Relaxed structures from a DFT study of GaMe3 adsorbed on hydroxylated monoclinic HfO2(-111), with 2.3 terminal OH, 2.3 bridging OH and 2.3 H2O per nm²

They can include metastable forms and reference structures, such as a clean host or a free molecule. Learned potentials proposed many of the starting structures, and made any amorphous part.

A slab (C3GaH33Hf36O84), relaxed in r2SCAN+rVV10 with the first 54 atoms held:
157
Lattice="11.8704 0 0 -4.9449 11.0328 0 0 0 32" pbc="T T F"
H 5.781 0.335 5.001
H 0.175 4.016 5.002
H 6.436 7.677 5
H 2.74 1.61 5.149
H 3.403 8.965 5.148
O 3.085 2.509 5.249
H 2.27 3.106 5.204
H 9.008 5.277 5.155
O -2.521 6.178 5.25
H 8.532 6.772 5.204
O 3.746 9.864 5.249
H 2.93 10.46 5.204
O 6.57 0.337 5.549
O 7.226 7.679 5.548
O 0.965 4.016 5.55
H 7.351 2.435 5.778
H 1.745 6.111 5.779
H -3.86 9.795 5.774
O 7.866 3.129 6.224
O 2.26 6.805 6.224
O -3.345 10.486 6.223
O 10.631 0.476 6.784
O 5.026 4.154 6.785
O -0.58 7.831 6.784
O 4.208 0.469 6.934
O -1.397 4.146 6.936
O 4.867 7.824 6.936
Hf 9.511 2.274 7.338
Hf 3.906 5.952 7.338
Hf -1.699 9.63 7.337
Hf 3.778 2.548 7.42
Hf -1.828 6.225 7.42
Hf 4.438 9.903 7.42
O 8.237 0.675 7.487
O 2.632 4.353 7.487
O -2.974 8.031 7.483
Hf 6.253 0.118 7.598
O 1.75 1.951 7.561
Hf 0.649 3.796 7.598
O 8.016 5.628 7.565
Hf 6.913 7.473 7.598
O 2.41 9.307 7.561
Hf 0.501 0.396 7.899
Hf 6.766 4.074 7.9
Hf 1.161 7.751 7.899
O 5.815 2.093 8.199
O 0.21 5.771 8.199
O 6.476 9.449 8.198
O -0.583 2.231 8.48
O 5.682 5.909 8.48
O 0.077 9.586 8.479
O 8.479 3.11 8.806
O 2.873 6.789 8.806
O -2.731 10.466 8.805
O 3.744 2.862 9.463
O -1.858 6.546 9.457
O 4.407 10.218 9.453
O 6.621 0.18 9.843
O 1.022 3.843 9.841
O 7.285 7.518 9.837
O 0.205 0.296 10.023
O 6.471 3.972 10.024
O 0.859 7.65 10.025
Hf 5.453 2.001 10.361
Hf -0.139 5.674 10.358
Hf 6.129 9.348 10.355
O -1.405 4.089 10.543
O 4.198 0.413 10.569
Hf -0.265 2.3 10.614
Hf 5.997 5.979 10.623
O 4.863 7.771 10.571
Hf 0.394 9.66 10.635
O 9.651 1.69 10.845
Hf 8.518 3.506 10.8
O 4.047 5.363 10.832
Hf 2.902 7.171 10.802
Hf -2.697 10.841 10.814
O -1.55 9.032 10.858
Hf 8.399 0.098 11.027
Hf -2.815 7.449 11.042
Hf 2.792 3.784 11.055
O 1.767 1.811 11.388
O 8.027 5.494 11.389
O 2.431 9.174 11.369
O 7.236 1.954 11.593
O 1.633 5.619 11.57
O -3.973 9.293 11.565
O 5.158 10.247 11.933
O 4.509 2.891 11.959
O -1.136 6.504 11.954
O -0.223 2.749 12.623
O 6.035 6.378 12.633
O 0.443 10.104 12.64
O 8.862 3.583 12.921
O 3.265 7.253 12.922
O -2.349 10.922 12.947
O 8.047 0.014 13.178
O 2.425 3.708 13.204
O -3.169 7.372 13.199
Hf 1.491 1.719 13.499
Hf 7.758 5.406 13.519
Hf 2.152 9.058 13.494
O 0.847 7.514 13.588
O 0.219 0.161 13.728
Hf 7.611 1.998 13.724
O 6.515 3.834 13.827
Hf 2.017 5.707 13.785
Hf -3.602 9.351 13.791
Hf 4.485 3.252 14.005
Hf -1.114 6.932 13.98
O 6.288 8.789 13.965
Hf 5.135 10.595 13.961
O 5.673 1.42 14.053
Hf -1.259 3.533 14.111
O 0.078 5.11 14.133
Hf 4.996 7.202 14.116
Hf -0.601 10.879 14.158
O 4.062 5.289 14.426
O -1.561 8.99 14.439
O 9.585 1.666 14.472
O 3.219 1.662 14.592
O -2.376 5.312 14.637
O 3.893 9.013 14.621
O 0.307 2.507 15.201
O 6.652 6.324 15.206
O 1.058 9.846 15.165
O 2.014 6.412 15.738
H 7.173 6.989 15.681
H 1.575 10.281 15.849
H 0.816 2.979 15.875
O -3.868 9.309 15.851
O 7.332 2.056 15.953
H 11.149 0.644 16.116
H 0.585 6.82 16.108
O -0.376 7.173 16.091
O 5.868 10.766 16.104
H 6.462 2.548 16.166
O 5.068 3.265 16.16
H -0.271 8.133 16.159
H 6.694 10.186 16.174
H 5.277 4.192 16.34
H 2.592 6.002 16.386
H -3.077 9.319 16.396
H 4.921 0.521 16.451
H 8.028 2.304 16.568
H 2.234 3.829 16.627
H 3.142 0.279 16.667
C 4.083 0.54 17.158
C 2.319 3.403 17.634
Ga 4.06 2.452 17.755
H 1.481 2.721 17.804
H -0.64 10.839 17.935
H 2.216 4.23 18.34
H 6.282 2.412 19.079
C 5.321 2.921 19.201
H 5.514 3.997 19.237
H 4.928 2.633 20.179

A slab (C3GaH33Hf36O84), relaxed in r2SCAN+rVV10 with the first 54 atoms held:
157
Lattice="11.8704 0 0 -4.9449 11.0328 0 0 0 32" pbc="T T F"
H 5.781 0.335 5.001
H 0.175 4.016 5.002
H 6.436 7.677 5
H 2.74 1.61 5.149
H 3.403 8.965 5.148
O 3.085 2.509 5.249
H 2.27 3.106 5.204
H 9.008 5.277 5.155
O -2.521 6.178 5.25
H 8.532 6.772 5.204
O 3.746 9.864 5.249
H 2.93 10.46 5.204
O 6.57 0.337 5.549
O 7.226 7.679 5.548
O 0.965 4.016 5.55
H 7.351 2.435 5.778
H 1.745 6.111 5.779
H -3.86 9.795 5.774
O 7.866 3.129 6.224
O 2.26 6.805 6.224
O -3.345 10.486 6.223
O 10.631 0.476 6.784
O 5.026 4.154 6.785
O -0.58 7.831 6.784
O 4.208 0.469 6.934
O -1.397 4.146 6.936
O 4.867 7.824 6.936
Hf 9.511 2.274 7.338
Hf 3.906 5.952 7.338
Hf -1.699 9.63 7.337
Hf 3.778 2.548 7.42
Hf -1.828 6.225 7.42
Hf 4.438 9.903 7.42
O 8.237 0.675 7.487
O 2.632 4.353 7.487
O -2.974 8.031 7.483
Hf 6.253 0.118 7.598
O 1.75 1.951 7.561
Hf 0.649 3.796 7.598
O 8.016 5.628 7.565
Hf 6.913 7.473 7.598
O 2.41 9.307 7.561
Hf 0.501 0.396 7.899
Hf 6.766 4.074 7.9
Hf 1.161 7.751 7.899
O 5.815 2.093 8.199
O 0.21 5.771 8.199
O 6.476 9.449 8.198
O -0.583 2.231 8.48
O 5.682 5.909 8.48
O 0.077 9.586 8.479
O 8.479 3.11 8.806
O 2.873 6.789 8.806
O -2.731 10.466 8.805
O 3.744 2.861 9.464
O -1.858 6.546 9.457
O 4.407 10.218 9.453
O 6.621 0.18 9.844
O 1.021 3.843 9.841
O 7.284 7.518 9.837
O 0.205 0.296 10.023
O 6.471 3.972 10.024
O 0.859 7.649 10.026
Hf 5.452 2.001 10.361
Hf -0.139 5.674 10.358
Hf 6.129 9.348 10.355
O -1.405 4.089 10.544
O 4.197 0.413 10.569
Hf -0.265 2.3 10.614
Hf 5.997 5.978 10.623
O 4.863 7.771 10.572
Hf 0.394 9.66 10.635
O 9.651 1.69 10.845
Hf 8.518 3.506 10.8
O 4.047 5.363 10.832
Hf 2.902 7.171 10.803
Hf -2.698 10.841 10.813
O -1.55 9.032 10.858
Hf 8.399 0.098 11.027
Hf -2.815 7.449 11.042
Hf 2.792 3.784 11.055
O 1.767 1.811 11.388
O 8.027 5.494 11.39
O 2.431 9.174 11.369
O 7.236 1.954 11.594
O 1.633 5.619 11.57
O -3.973 9.293 11.565
O 5.159 10.248 11.933
O 4.509 2.891 11.959
O -1.136 6.504 11.954
O -0.224 2.748 12.623
O 6.034 6.376 12.633
O 0.443 10.103 12.641
O 8.861 3.583 12.921
O 3.265 7.252 12.923
O -2.349 10.921 12.947
O 8.047 0.014 13.179
O 2.425 3.707 13.204
O -3.169 7.371 13.199
Hf 1.49 1.718 13.499
Hf 7.757 5.405 13.519
Hf 2.152 9.058 13.494
O 0.847 7.513 13.589
O 0.219 0.16 13.731
Hf 7.611 1.998 13.724
O 6.515 3.834 13.828
Hf 2.017 5.706 13.786
Hf -3.603 9.351 13.79
Hf 4.485 3.252 14.006
Hf -1.114 6.931 13.98
O 6.287 8.789 13.963
Hf 5.135 10.594 13.961
O 5.673 1.419 14.053
Hf -1.259 3.533 14.111
O 0.077 5.11 14.133
Hf 4.996 7.202 14.116
Hf -0.601 10.878 14.158
O 4.062 5.288 14.427
O -1.562 8.99 14.439
O 9.585 1.665 14.473
O 3.219 1.662 14.592
O -2.377 5.312 14.637
O 3.893 9.012 14.621
O 0.308 2.507 15.202
O 6.653 6.325 15.206
O 1.057 9.845 15.165
O 2.012 6.41 15.739
H 7.173 6.991 15.679
H 1.576 10.28 15.848
H 0.817 2.979 15.875
O -3.87 9.3 15.851
O 7.331 2.053 15.953
H 11.149 0.64 16.119
H 0.584 6.82 16.108
O -0.378 7.172 16.091
O 5.867 10.763 16.105
H 6.461 2.544 16.167
O 5.066 3.261 16.161
H -0.272 8.133 16.159
H 6.693 10.181 16.174
H 5.275 4.188 16.343
H 2.591 6.003 16.387
H -3.079 9.31 16.396
H 4.919 0.51 16.455
H 8.026 2.302 16.568
H 2.234 3.829 16.638
H 3.137 0.277 16.664
C 4.078 0.535 17.158
C 2.322 3.401 17.643
Ga 4.06 2.446 17.756
H 1.482 2.722 17.816
H -0.65 10.832 17.936
H 2.223 4.227 18.352
H 6.285 2.386 19.073
C 5.329 2.901 19.201
H 5.529 3.975 19.243
H 4.937 2.609 20.178

A slab (C3GaH33Hf36O84), relaxed in r2SCAN+rVV10 with the first 54 atoms held:
157
Lattice="11.8704 0 0 -4.9449 11.0328 0 0 0 32" pbc="T T F"
H 5.781 0.335 5.001
H 0.175 4.016 5.002
H 6.436 7.677 5
H 2.74 1.61 5.149
H 3.403 8.965 5.148
O 3.085 2.509 5.249
H 2.27 3.106 5.204
H 9.008 5.277 5.155
O -2.521 6.178 5.25
H 8.532 6.772 5.204
O 3.746 9.864 5.249
H 2.93 10.46 5.204
O 6.57 0.337 5.549
O 7.226 7.679 5.548
O 0.965 4.016 5.55
H 7.351 2.435 5.778
H 1.745 6.111 5.779
H -3.86 9.795 5.774
O 7.866 3.129 6.224
O 2.26 6.805 6.224
O -3.345 10.486 6.223
O 10.631 0.476 6.784
O 5.026 4.154 6.785
O -0.58 7.831 6.784
O 4.208 0.469 6.934
O -1.397 4.146 6.936
O 4.867 7.824 6.936
Hf 9.511 2.274 7.338
Hf 3.906 5.952 7.338
Hf -1.699 9.63 7.337
Hf 3.778 2.548 7.42
Hf -1.828 6.225 7.42
Hf 4.438 9.903 7.42
O 8.237 0.675 7.487
O 2.632 4.353 7.487
O -2.974 8.031 7.483
Hf 6.253 0.118 7.598
O 1.75 1.951 7.561
Hf 0.649 3.796 7.598
O 8.016 5.628 7.565
Hf 6.913 7.473 7.598
O 2.41 9.307 7.561
Hf 0.501 0.396 7.899
Hf 6.766 4.074 7.9
Hf 1.161 7.751 7.899
O 5.815 2.093 8.199
O 0.21 5.771 8.199
O 6.476 9.449 8.198
O -0.583 2.231 8.48
O 5.682 5.909 8.48
O 0.077 9.586 8.479
O 8.479 3.11 8.806
O 2.873 6.789 8.806
O -2.731 10.466 8.805
O -1.864 6.521 9.45
O 3.744 2.858 9.462
O 4.398 10.202 9.458
O 6.617 0.169 9.835
O 7.277 7.523 9.826
O 1.017 3.839 9.852
O 0.201 0.294 10.024
O 6.464 3.965 10.023
O 0.861 7.645 10.017
Hf 6.133 9.344 10.339
Hf 5.457 1.995 10.356
Hf -0.138 5.672 10.355
O 4.197 0.411 10.579
O -1.396 4.088 10.606
Hf 6 5.969 10.62
O 4.867 7.771 10.591
Hf 0.386 9.648 10.606
Hf -0.269 2.298 10.653
O 9.64 1.679 10.814
Hf 8.517 3.49 10.811
O 4.05 5.354 10.842
Hf 2.913 7.161 10.809
O -1.564 9.043 10.824
Hf -2.71 10.845 10.816
Hf 8.378 0.107 11.024
Hf -2.821 7.463 11.022
Hf 2.786 3.767 11.051
O 1.772 1.806 11.396
O 8.03 5.486 11.368
O 2.423 9.156 11.371
O 7.235 1.943 11.581
O 1.644 5.624 11.573
O -3.997 9.3 11.573
O -1.099 6.589 11.915
O 5.177 10.286 11.931
O 4.504 2.864 11.957
O 6.017 6.356 12.631
O 0.434 10.067 12.614
O -0.251 2.61 12.673
O -2.399 10.903 12.947
O 8.869 3.562 12.956
O 3.273 7.281 12.977
O -3.176 7.367 13.129
O 2.433 3.678 13.191
O 3.065 11.012 13.161
Hf 1.474 1.7 13.537
Hf 7.757 5.39 13.498
Hf 2.118 9.066 13.487
O 6.497 3.815 13.743
O 0.885 7.494 13.717
Hf 7.628 1.99 13.768
Hf 2 5.657 13.79
Hf -3.626 9.289 13.841
O 0.022 5.1 13.939
Hf -1.138 6.928 13.936
Hf 5.158 10.603 13.896
O 0.244 0.106 13.993
Hf 4.494 3.223 13.982
O 6.223 8.771 13.96
O 5.683 1.402 14.083
Hf -0.623 10.871 14.09
Hf -1.268 3.552 14.203
Hf 5.026 7.137 14.152
O 9.647 1.538 14.335
O 4.045 5.273 14.439
O -1.554 8.999 14.415
O 3.245 1.626 14.623
O -2.376 5.374 14.579
O 3.817 9.06 14.754
O 0.478 2.655 15.183
O 6.716 6.291 15.15
O 0.959 9.858 15.171
H 7.245 7.027 15.561
H 0.982 3.313 15.682
O 1.722 5.623 15.845
O -3.806 8.583 15.762
O 7.591 2.405 15.893
H 1.472 10.242 15.89
O 5.2 3.402 16.139
O -0.415 7.097 16.089
H -0.056 7.999 16.077
H 6.119 2.98 16.165
H 0.395 6.5 16.172
H -2.975 8.488 16.235
H 10.456 0.504 16.253
H 9.047 3.122 16.334
H 5.371 4.348 16.255
H 7.769 1.622 16.427
O 10.015 3.387 16.369
H 2.492 5.633 16.419
H 4.394 6.542 16.537
H 6.601 10.178 16.618
H 10.488 2.612 16.701
Ga 4.149 9.238 16.734
C 5.613 10.597 16.81
C 4.662 7.364 17.215
H 5.724 7.259 17.439
H 2.143 10.834 17.543
H 1.701 9.124 17.709
C 2.535 9.828 17.741
H 5.589 10.9 17.864
H 4.099 7.147 18.129
H 2.873 9.862 18.783

A slab (C3GaH33Hf36O84), relaxed in r2SCAN+rVV10 with the first 54 atoms held:
157
Lattice="11.8704 0 0 -4.9449 11.0328 0 0 0 32" pbc="T T F"
H 5.781 0.335 5.001
H 0.175 4.016 5.002
H 6.436 7.677 5
H 2.74 1.61 5.149
H 3.403 8.965 5.148
O 3.085 2.509 5.249
H 2.27 3.106 5.204
H 9.008 5.277 5.155
O -2.521 6.178 5.25
H 8.532 6.772 5.204
O 3.746 9.864 5.249
H 2.93 10.46 5.204
O 6.57 0.337 5.549
O 7.226 7.679 5.548
O 0.965 4.016 5.55
H 7.351 2.435 5.778
H 1.745 6.111 5.779
H -3.86 9.795 5.774
O 7.866 3.129 6.224
O 2.26 6.805 6.224
O -3.345 10.486 6.223
O 10.631 0.476 6.784
O 5.026 4.154 6.785
O -0.58 7.831 6.784
O 4.208 0.469 6.934
O -1.397 4.146 6.936
O 4.867 7.824 6.936
Hf 9.511 2.274 7.338
Hf 3.906 5.952 7.338
Hf -1.699 9.63 7.337
Hf 3.778 2.548 7.42
Hf -1.828 6.225 7.42
Hf 4.438 9.903 7.42
O 8.237 0.675 7.487
O 2.632 4.353 7.487
O -2.974 8.031 7.483
Hf 6.253 0.118 7.598
O 1.75 1.951 7.561
Hf 0.649 3.796 7.598
O 8.016 5.628 7.565
Hf 6.913 7.473 7.598
O 2.41 9.307 7.561
Hf 0.501 0.396 7.899
Hf 6.766 4.074 7.9
Hf 1.161 7.751 7.899
O 5.815 2.093 8.199
O 0.21 5.771 8.199
O 6.476 9.449 8.198
O -0.583 2.231 8.48
O 5.682 5.909 8.48
O 0.077 9.586 8.479
O 8.479 3.11 8.806
O 2.873 6.789 8.806
O -2.731 10.466 8.805
O 3.741 2.85 9.464
O -1.867 6.53 9.457
O 4.401 10.203 9.458
O 6.619 0.172 9.847
O 1.017 3.837 9.842
O 7.279 7.517 9.836
O 0.204 0.292 10.022
O 6.473 3.969 10.024
O 0.862 7.649 10.023
Hf 5.451 1.999 10.367
Hf -0.14 5.675 10.359
Hf 6.127 9.346 10.359
O 4.201 0.413 10.595
Hf -0.264 2.293 10.615
O -1.4 4.093 10.588
Hf 6.001 5.972 10.619
O 4.866 7.769 10.6
Hf 0.392 9.654 10.631
O 9.641 1.685 10.816
Hf 8.516 3.498 10.8
O 4.045 5.358 10.817
Hf 2.903 7.16 10.808
O -1.561 9.038 10.824
Hf -2.7 10.837 10.814
Hf 8.399 0.093 11.031
Hf -2.817 7.455 11.04
Hf 2.794 3.779 11.052
O 1.769 1.804 11.395
O 8.033 5.488 11.395
O 2.428 9.161 11.385
O 7.234 1.945 11.596
O 1.63 5.616 11.566
O -3.978 9.291 11.57
O -1.103 6.59 11.937
O 5.171 10.271 11.939
O 4.519 2.908 11.96
O -0.26 2.649 12.626
O 6.02 6.329 12.633
O 0.417 10.033 12.648
O 8.84 3.558 12.925
O 3.237 7.223 12.937
O -2.369 10.893 12.95
O 2.427 3.689 13.191
O -3.176 7.356 13.193
O 3.097 11.031 13.185
Hf 1.478 1.705 13.509
Hf 7.745 5.388 13.529
Hf 2.145 9.046 13.508
Hf 7.602 1.98 13.731
O 0.227 0.15 13.836
Hf 1.993 5.649 13.805
O 0.889 7.488 13.807
Hf -3.608 9.329 13.806
O 6.511 3.817 13.88
O 0.002 5.088 13.909
O 6.273 8.777 13.921
O 5.654 1.401 14.009
Hf 4.476 3.237 14.023
Hf -1.135 6.907 13.974
Hf 5.132 10.579 13.976
Hf -1.272 3.512 14.099
Hf 4.996 7.183 14.104
Hf -0.614 10.856 14.151
O 9.581 1.638 14.498
O 4.038 5.308 14.474
O -1.564 8.967 14.462
O 3.222 1.64 14.578
O 9.483 5.299 14.639
O 3.882 8.982 14.632
O 0.374 2.643 15.195
O 6.66 6.343 15.195
O 1.075 9.912 15.185
H 0.888 3.332 15.649
H 7.176 7.028 15.651
O 1.66 5.455 15.842
H 1.602 10.483 15.756
O 7.284 1.928 15.946
O -3.918 9.153 15.854
O -0.454 6.939 16.138
O 5.818 10.622 16.145
H 6.412 2.409 16.163
O 5.013 3.161 16.167
H 0.369 6.349 16.191
H 6.646 10.038 16.189
H 11.089 0.492 16.272
H -0.131 7.842 16.269
H 5.238 4.07 16.406
H 2.406 5.39 16.445
H -3.134 9.21 16.409
H 4.543 0.003 16.625
H 7.949 2.134 16.609
H 2.798 0.453 16.698
C 3.741 0.428 17.246
H 1.982 3.458 17.706
Ga 4.274 2.248 17.881
H -1.304 10.763 18.084
C 2.83 3.494 18.394
H 3.189 4.528 18.443
H 6.628 1.463 18.683
H 6.49 3.224 18.838
C 5.949 2.278 18.95
H 2.448 3.252 19.389
H 5.729 2.171 20.015

A slab (C3GaH33Hf36O84), relaxed in r2SCAN+rVV10 with the first 54 atoms held:
157
Lattice="11.8704 0 0 -4.9449 11.0328 0 0 0 32" pbc="T T F"
H 5.781 0.335 5.001
H 0.175 4.016 5.002
H 6.436 7.677 5
H 2.74 1.61 5.149
H 3.403 8.965 5.148
O 3.085 2.509 5.249
H 2.27 3.106 5.204
H 9.008 5.277 5.155
O -2.521 6.178 5.25
H 8.532 6.772 5.204
O 3.746 9.864 5.249
H 2.93 10.46 5.204
O 6.57 0.337 5.549
O 7.226 7.679 5.548
O 0.965 4.016 5.55
H 7.351 2.435 5.778
H 1.745 6.111 5.779
H -3.86 9.795 5.774
O 7.866 3.129 6.224
O 2.26 6.805 6.224
O -3.345 10.486 6.223
O 10.631 0.476 6.784
O 5.026 4.154 6.785
O -0.58 7.831 6.784
O 4.208 0.469 6.934
O -1.397 4.146 6.936
O 4.867 7.824 6.936
Hf 9.511 2.274 7.338
Hf 3.906 5.952 7.338
Hf -1.699 9.63 7.337
Hf 3.778 2.548 7.42
Hf -1.828 6.225 7.42
Hf 4.438 9.903 7.42
O 8.237 0.675 7.487
O 2.632 4.353 7.487
O -2.974 8.031 7.483
Hf 6.253 0.118 7.598
O 1.75 1.951 7.561
Hf 0.649 3.796 7.598
O 8.016 5.628 7.565
Hf 6.913 7.473 7.598
O 2.41 9.307 7.561
Hf 0.501 0.396 7.899
Hf 6.766 4.074 7.9
Hf 1.161 7.751 7.899
O 5.815 2.093 8.199
O 0.21 5.771 8.199
O 6.476 9.449 8.198
O -0.583 2.231 8.48
O 5.682 5.909 8.48
O 0.077 9.586 8.479
O 8.479 3.11 8.806
O 2.873 6.789 8.806
O -2.731 10.466 8.805
O 3.739 2.849 9.46
O -1.865 6.527 9.459
O 4.398 10.204 9.458
O 6.62 0.164 9.84
O 1.014 3.841 9.84
O 7.279 7.514 9.838
O 0.204 0.295 10.023
O 6.471 3.97 10.022
O 0.864 7.646 10.022
Hf 5.462 1.995 10.36
Hf -0.142 5.671 10.359
Hf 6.122 9.349 10.358
O 4.205 0.415 10.601
Hf -0.267 2.297 10.629
O -1.4 4.091 10.598
Hf 6.001 5.97 10.618
O 4.867 7.767 10.604
Hf 0.396 9.647 10.616
O 9.648 1.684 10.822
Hf 8.514 3.486 10.812
O 4.041 5.361 10.813
Hf 2.904 7.161 10.81
O -1.562 9.038 10.815
Hf -2.702 10.842 10.806
Hf 8.394 0.1 11.038
Hf 2.788 3.78 11.039
Hf -2.817 7.457 11.036
O 1.769 1.809 11.393
O 8.036 5.481 11.396
O 2.434 9.157 11.393
O 7.236 1.942 11.578
O 1.626 5.614 11.575
O -3.978 9.294 11.564
O 4.516 2.929 11.94
O -1.095 6.591 11.943
O 5.168 10.274 11.937
O -0.25 2.668 12.647
O 6.017 6.315 12.636
O 0.418 10.005 12.625
O 3.239 7.216 12.944
O -2.373 10.895 12.933
O 8.847 3.555 12.958
O 2.436 3.681 13.192
O -3.176 7.362 13.181
O 3.09 11.027 13.185
Hf 1.482 1.698 13.515
Hf 7.749 5.382 13.52
Hf 2.145 9.056 13.518
O 0.23 0.137 13.826
Hf 7.601 1.966 13.8
Hf 1.997 5.645 13.806
O 0.896 7.497 13.818
Hf -3.615 9.327 13.792
O 5.613 1.412 13.897
O 6.512 3.818 13.89
O 6.269 8.764 13.904
Hf 4.475 3.224 13.974
O 0.008 5.093 13.961
Hf -1.132 6.915 13.971
Hf 5.129 10.578 13.97
Hf -1.268 3.506 14.147
Hf 4.996 7.176 14.104
Hf -0.61 10.858 14.09
O 9.636 1.61 14.466
O 4.043 5.293 14.488
O -1.573 8.978 14.472
O 3.224 1.62 14.622
O 9.475 5.338 14.642
O 3.882 8.976 14.638
O 0.415 2.598 15.185
O 6.675 6.347 15.217
O 1.041 9.998 15.194
H 7.178 7.082 15.612
H 1.557 10.701 15.63
H 0.92 3.249 15.696
O 7.26 1.66 15.845
O -3.95 9.12 15.837
O 1.706 5.497 15.866
O -0.381 7.004 16.133
O 5.822 10.635 16.145
H 11.116 0.501 16.23
H 5.93 2.56 16.189
O 5.117 3.157 16.15
H 0.449 6.42 16.176
H -0.05 7.913 16.191
H 6.636 10.034 16.187
H 8.038 1.635 16.409
H 5.454 4.039 16.36
H 2.505 5.51 16.4
H -3.183 9.093 16.416
H 9.679 3.133 16.507
H -1.006 4.489 16.715
C 10.09 3.886 17.192
H -2.274 7.387 17.517
Ga 8.626 5.039 17.84
H -1.311 3.315 17.999
H 7.895 7.488 18.066
H 6.85 3.155 18.246
C -3.03 6.952 18.167
H 6.114 4.768 18.395
C 7.018 4.181 18.571
H -2.693 7.076 19.201
H 7.157 4.159 19.659

The free adsorbate (C3GaH9), relaxed in r2SCAN+rVV10:
13
C3GaH9
Ga -0.003 0.003 -0.002
C -1.6 1.098 -0.309
H -1.686 1.93 0.389
H -2.508 0.494 -0.252
H -1.563 1.512 -1.321
C 1.416 0.644 1.189
H 2.347 0.09 1.075
H 1.088 0.535 2.227
H 1.614 1.706 1.033
C 0.181 -1.738 -0.883
H 0.295 -2.527 -0.134
H -0.669 -1.989 -1.518
H 1.087 -1.758 -1.494
